Relaxed structures: F-43m AgI(110) on Fd-3m Si(111)

5 cells of AgI(110) on 12 of Si(111), with [1-1-1] along [10-1]; the film is strained by +2.1% and +0.1% in the plane and −1.4% along its normal. The learned potential PET-MAD placed the film on the substrate, for up to three pairs of terminations. DFT then relaxed up to 6 Å on each side of the interface, with the rest of the substrate held and the rest of the film rigid, and the same atoms of each slab alone.

The interface (40 Ag, 12 H, 40 I and 192 Si atoms), relaxed in r2SCAN+rVV10:
284
Lattice="-11.5209 0 0 3.8403 -13.3032 0 0 0 56" pbc="T T F"
H -7.669 -13.297 6.792
H -3.829 -13.297 6.792
H 0.012 -13.297 6.792
H -5.749 -9.972 6.792
H -1.909 -9.972 6.792
H 1.932 -9.972 6.792
H -7.669 -6.646 6.792
H -3.829 -6.646 6.792
H 0.012 -6.646 6.792
H -9.589 -3.32 6.792
H -5.749 -3.32 6.792
H -1.909 -3.32 6.792
Si -7.672 -13.299 8.285
Si -3.832 -13.299 8.285
Si 0.009 -13.299 8.285
Si -5.752 -9.973 8.285
Si -1.912 -9.973 8.285
Si 1.929 -9.973 8.285
Si -7.672 -6.648 8.285
Si -3.832 -6.648 8.285
Si 0.009 -6.648 8.285
Si -9.592 -3.322 8.285
Si -5.752 -3.322 8.285
Si -1.912 -3.322 8.285
Si -5.753 -12.192 9.041
Si -1.913 -12.192 9.041
Si 1.928 -12.192 9.041
Si -7.673 -8.866 9.041
Si -3.833 -8.866 9.041
Si 0.008 -8.866 9.041
Si -9.593 -5.54 9.041
Si -5.753 -5.54 9.041
Si -1.913 -5.54 9.041
Si -7.673 -2.215 9.041
Si -3.833 -2.215 9.041
Si 0.008 -2.215 9.041
Si -5.751 -12.191 11.391
Si -1.911 -12.191 11.391
Si 1.929 -12.191 11.391
Si -7.671 -8.865 11.391
Si -3.831 -8.865 11.391
Si 0.009 -8.865 11.391
Si -9.592 -5.539 11.391
Si -5.751 -5.539 11.391
Si -1.911 -5.539 11.391
Si -7.671 -2.214 11.391
Si -3.831 -2.214 11.391
Si 0.009 -2.214 11.391
Si -7.671 -11.083 12.17
Si -3.831 -11.083 12.17
Si 0.01 -11.083 12.17
Si -5.751 -7.757 12.17
Si -1.911 -7.757 12.17
Si 1.93 -7.757 12.17
Si -7.671 -4.431 12.17
Si -3.831 -4.431 12.17
Si 0.01 -4.431 12.17
Si -9.591 -1.106 12.17
Si -5.751 -1.106 12.17
Si -1.91 -1.106 12.17
Si -7.681 -11.086 14.517
Si -3.84 -11.086 14.517
Si 0 -11.086 14.517
Si -5.76 -7.76 14.517
Si -1.92 -7.76 14.517
Si 1.92 -7.76 14.517
Si -7.681 -4.434 14.517
Si -3.84 -4.434 14.517
Si 0 -4.434 14.517
Si -9.601 -1.109 14.517
Si -5.76 -1.109 14.517
Si -1.92 -1.109 14.517
Si -5.76 -9.977 15.301
Si -1.92 -9.977 15.301
Si 1.92 -9.977 15.301
Si -7.681 -6.652 15.301
Si -3.84 -6.652 15.301
Si 0 -6.652 15.301
Si -9.601 -3.326 15.301
Si -5.76 -3.326 15.301
Si -1.92 -3.326 15.301
Si -7.681 0 15.301
Si -3.84 0 15.301
Si 0 0 15.301
Si -5.76 -9.977 17.652
Si -1.92 -9.977 17.652
Si 1.92 -9.977 17.652
Si -7.681 -6.652 17.652
Si -3.84 -6.652 17.652
Si 0 -6.652 17.652
Si -9.601 -3.326 17.652
Si -5.76 -3.326 17.652
Si -1.92 -3.326 17.652
Si -7.681 0 17.652
Si -3.84 0 17.652
Si 0 0 17.652
Si -5.76 -12.195 18.436
Si -1.92 -12.195 18.436
Si 1.92 -12.195 18.436
Si -7.681 -8.869 18.436
Si -3.84 -8.869 18.436
Si 0 -8.869 18.436
Si -9.601 -5.543 18.436
Si -5.76 -5.543 18.436
Si -1.92 -5.543 18.436
Si -7.681 -2.217 18.436
Si -3.84 -2.217 18.436
Si 0 -2.217 18.436
Si -5.76 -12.195 20.788
Si -1.92 -12.195 20.788
Si 1.92 -12.195 20.788
Si -7.681 -8.869 20.788
Si -3.84 -8.869 20.788
Si 0 -8.869 20.788
Si -9.601 -5.543 20.788
Si -5.76 -5.543 20.788
Si -1.92 -5.543 20.788
Si -7.681 -2.217 20.788
Si -3.84 -2.217 20.788
Si 0 -2.217 20.788
Si -7.681 -11.086 21.572
Si -3.84 -11.086 21.572
Si 0 -11.086 21.572
Si -5.76 -7.76 21.572
Si -1.92 -7.76 21.572
Si 1.92 -7.76 21.572
Si -7.681 -4.434 21.572
Si -3.84 -4.434 21.572
Si 0 -4.434 21.572
Si -9.601 -1.109 21.572
Si -5.76 -1.109 21.572
Si -1.92 -1.109 21.572
Si -7.681 -11.086 23.924
Si -3.84 -11.086 23.924
Si 0 -11.086 23.924
Si -5.76 -7.76 23.924
Si -1.92 -7.76 23.924
Si 1.92 -7.76 23.924
Si -7.681 -4.434 23.924
Si -3.84 -4.434 23.924
Si 0 -4.434 23.924
Si -9.601 -1.109 23.924
Si -5.76 -1.109 23.924
Si -1.92 -1.109 23.924
Si -5.76 -9.977 24.707
Si -1.92 -9.977 24.707
Si 1.92 -9.977 24.707
Si -7.681 -6.652 24.707
Si -3.84 -6.652 24.707
Si 0 -6.652 24.707
Si -9.601 -3.326 24.707
Si -5.76 -3.326 24.707
Si -1.92 -3.326 24.707
Si -7.681 0 24.707
Si -3.84 0 24.707
Si 0 0 24.707
Si -3.846 -13.289 27.049
Si -5.752 -9.992 27.049
Si 3.818 -13.295 27.062
Si -1.908 -9.985 27.076
Si 1.898 -10 27.063
Si -7.703 -6.655 27.056
Si -0.007 -6.651 27.065
Si -3.844 -6.633 27.055
Si -9.618 -3.313 27.068
Si -5.763 -3.306 27.068
Si -1.919 -3.304 27.068
Si -3.859 -0.018 27.069
Si -5.774 -12.207 27.838
Si -7.679 -8.887 27.787
Si -3.846 -8.85 27.81
Si -5.783 -5.545 27.814
Si -1.924 -5.522 27.835
Si -7.697 -2.197 27.821
Si -1.928 -12.202 27.873
Si 1.887 -12.209 27.871
Si 0.009 -8.861 27.878
Si -9.615 -5.536 27.854
Si -3.836 -2.232 27.9
Si -0.007 -2.193 27.895
Si -1.973 -12.246 30.232
Si 1.942 -12.242 30.229
Si -5.777 -12.14 30.181
Si -7.702 -8.971 30.154
Si -3.77 -8.913 30.187
Si -1.923 -5.598 30.186
Si -9.555 -5.488 30.215
Si -5.837 -5.475 30.199
Si -7.645 -2.22 30.154
Si -0.043 -8.838 30.257
Si -3.843 -2.151 30.274
Si -0.079 -2.144 30.28
Si -5.755 -7.768 30.501
Si -0.026 -11.104 30.873
Si 1.957 -7.745 30.883
Si -3.848 -4.435 30.875
Si -0.015 -4.411 30.889
Si -9.575 -1.079 30.868
Si -3.861 -11.104 31.027
Si -7.688 -11.133 31.082
Si -1.944 -7.757 31.094
Si -7.698 -4.362 31.085
Si -5.796 -1.136 31.088
Si -1.967 -1.081 31.229
Ag -4.235 -10.602 33.321
Ag -7.962 -11.391 33.445
I -8.941 -7.929 33.368
I -3.965 -4.914 33.416
I -0.014 -4.383 33.394
Ag -7.809 -3.845 33.413
I -0.105 -11.155 33.458
Ag -1.935 -7.449 33.453
Ag -5.623 -1.375 33.455
I -9.341 -1.009 33.455
Ag -2.115 -0.566 33.599
Ag -2.058 -9.872 35.087
Ag -5.816 -12.067 35.303
Ag -5.684 -3.75 35.416
I -4.887 -9.38 35.64
Ag 1.484 -6.498 35.566
I 2.878 -12.417 35.902
I -4.412 -1.297 35.881
I -1.158 -7.191 36.046
I -8.409 -4.255 36.055
I -1.16 -10.664 37.825
Ag 1.662 -10.644 37.828
I -8.841 -8.004 37.825
Ag -6.019 -7.983 37.828
I -5 -5.343 37.825
Ag -2.179 -5.323 37.828
Ag -9.859 -2.662 37.828
I -1.16 -2.683 37.825
I -8.841 -0.022 37.825
Ag -6.019 -0.002 37.828
Ag -6.019 -11.974 40.097
I 2.68 -11.995 40.094
I -5 -9.334 40.094
Ag -2.179 -9.314 40.097
I -1.16 -6.674 40.094
Ag 1.662 -6.653 40.097
I -8.841 -4.013 40.094
Ag -6.019 -3.992 40.097
I -5 -1.352 40.094
Ag -2.179 -1.332 40.097
I -1.16 -10.664 42.363
Ag 1.662 -10.644 42.366
I -8.841 -8.004 42.363
Ag -6.019 -7.983 42.366
I -5 -5.343 42.363
Ag -2.179 -5.323 42.366
Ag -9.859 -2.662 42.366
I -1.16 -2.683 42.363
I -8.841 -0.022 42.363
Ag -6.019 -0.002 42.366
Ag -6.019 -11.974 44.635
I 2.68 -11.995 44.633
I -5 -9.334 44.633
Ag -2.179 -9.314 44.635
I -1.16 -6.674 44.633
Ag 1.662 -6.653 44.635
I -8.841 -4.013 44.633
Ag -6.019 -3.992 44.635
I -5 -1.352 44.633
Ag -2.179 -1.332 44.635
I -1.221 -10.877 46.803
I -8.901 -8.216 46.803
I -5.061 -5.555 46.803
I -1.221 -2.895 46.803
I -8.901 -0.234 46.803
Ag 1.555 -10.943 47.073
Ag -6.125 -8.282 47.073
Ag -2.285 -5.621 47.073
Ag -9.966 -2.961 47.073
Ag -6.125 -0.3 47.073
Ag -6.055 -11.146 47.915
Ag -2.215 -8.485 47.915
Ag 1.626 -5.825 47.915
Ag -6.055 -3.164 47.915
Ag -2.215 -0.503 47.915
I 3.065 -11.837 49.232
I -4.616 -9.177 49.232
I -0.776 -6.516 49.232
I -8.456 -3.855 49.232
I -4.616 -1.195 49.232

The strained slab of F-43m AgI(110) alone (40 Ag and 40 I atoms), relaxed in r2SCAN+rVV10:
80
Lattice="-11.5209 0 0 3.8403 -13.3032 0 0 0 30.24" pbc="T T F"
I -4.741 -13.225 7.121
I -0.902 -10.565 7.12
I -8.581 -7.903 7.122
I -4.742 -5.244 7.12
I -0.901 -2.582 7.121
Ag -2.333 -12.546 8.422
Ag 1.508 -9.884 8.424
Ag -6.173 -7.225 8.422
Ag -2.333 -4.563 8.424
Ag -10.013 -1.902 8.423
Ag -6.26 -12.344 9.279
Ag -2.42 -9.684 9.278
Ag 1.421 -7.023 9.279
Ag -6.26 -4.362 9.278
Ag -2.42 -1.702 9.279
I 2.489 -12.274 9.545
I -5.192 -9.613 9.545
I -1.351 -6.953 9.545
I -9.032 -4.292 9.545
I -5.192 -1.631 9.545
I -1.281 -10.727 11.714
Ag 1.541 -10.707 11.716
I -8.962 -8.067 11.714
Ag -6.14 -8.046 11.716
I -5.122 -5.406 11.714
Ag -2.3 -5.386 11.716
Ag -9.98 -2.725 11.716
I -1.281 -2.745 11.714
I -8.962 -0.085 11.714
Ag -6.14 -0.064 11.716
I 2.559 -12.057 13.983
Ag -6.14 -12.037 13.986
I -5.122 -9.397 13.983
Ag -2.3 -9.377 13.986
I -1.281 -6.736 13.983
Ag 1.541 -6.716 13.986
I -8.962 -4.076 13.983
Ag -6.14 -4.055 13.986
I -5.122 -1.415 13.983
Ag -2.3 -1.395 13.986
I -1.281 -10.727 16.252
Ag 1.541 -10.707 16.255
I -8.962 -8.067 16.252
Ag -6.14 -8.046 16.255
I -5.122 -5.406 16.252
Ag -2.3 -5.386 16.255
Ag -9.98 -2.725 16.255
I -1.281 -2.745 16.252
I -8.962 -0.085 16.252
Ag -6.14 -0.064 16.255
I 2.559 -12.057 18.521
Ag -6.14 -12.037 18.524
I -5.122 -9.397 18.521
Ag -2.3 -9.377 18.524
I -1.281 -6.736 18.521
Ag 1.541 -6.716 18.524
I -8.962 -4.076 18.521
Ag -6.14 -4.055 18.524
I -5.122 -1.415 18.521
Ag -2.3 -1.395 18.524
I -1.342 -10.94 20.692
I -9.022 -8.279 20.692
I -5.182 -5.618 20.692
I -1.342 -2.958 20.692
I -9.022 -0.297 20.692
Ag 1.434 -11.005 20.962
Ag -6.246 -8.345 20.962
Ag -2.406 -5.684 20.962
Ag -10.087 -3.023 20.962
Ag -6.246 -0.363 20.962
Ag -6.176 -11.209 21.804
Ag -2.336 -8.548 21.804
Ag 1.505 -5.887 21.804
Ag -6.176 -3.227 21.804
Ag -2.336 -0.566 21.804
I 2.944 -11.9 23.12
I -4.737 -9.239 23.12
I -0.897 -6.579 23.12
I -8.577 -3.918 23.12
I -4.737 -1.258 23.12
